Relaxed structures: bilayer CrCuP2S6

The layers stand free in vacuum.

One layer alone (2 Cr, 2 Cu, 4 P and 12 S atoms), relaxed in r2SCAN+rVV10:
20
Lattice="5.9332 0.0001 0 0.0002 10.2871 0 0 0 25.92" pbc="T T F"
S 5.832 3.202 14.514
S 2.655 5.231 14.529
S 2.955 1.755 14.559
S 0.015 6.977 14.594
S 2.823 8.457 14.648
S 5.713 0.018 14.654
Cu 4.822 5.118 14.913
P 1.887 3.378 15.066
P 4.769 8.596 15.139
Cr 4.8 1.699 16.165
Cr 1.855 6.843 16.208
P 1.885 3.452 17.233
P 4.768 8.521 17.306
Cu 1.834 10.261 17.458
S 3.832 3.313 17.725
S 0.943 5.161 17.718
S 4 0.087 17.843
S 0.707 1.832 17.778
S 3.701 6.899 17.814
S 0.823 8.345 17.859
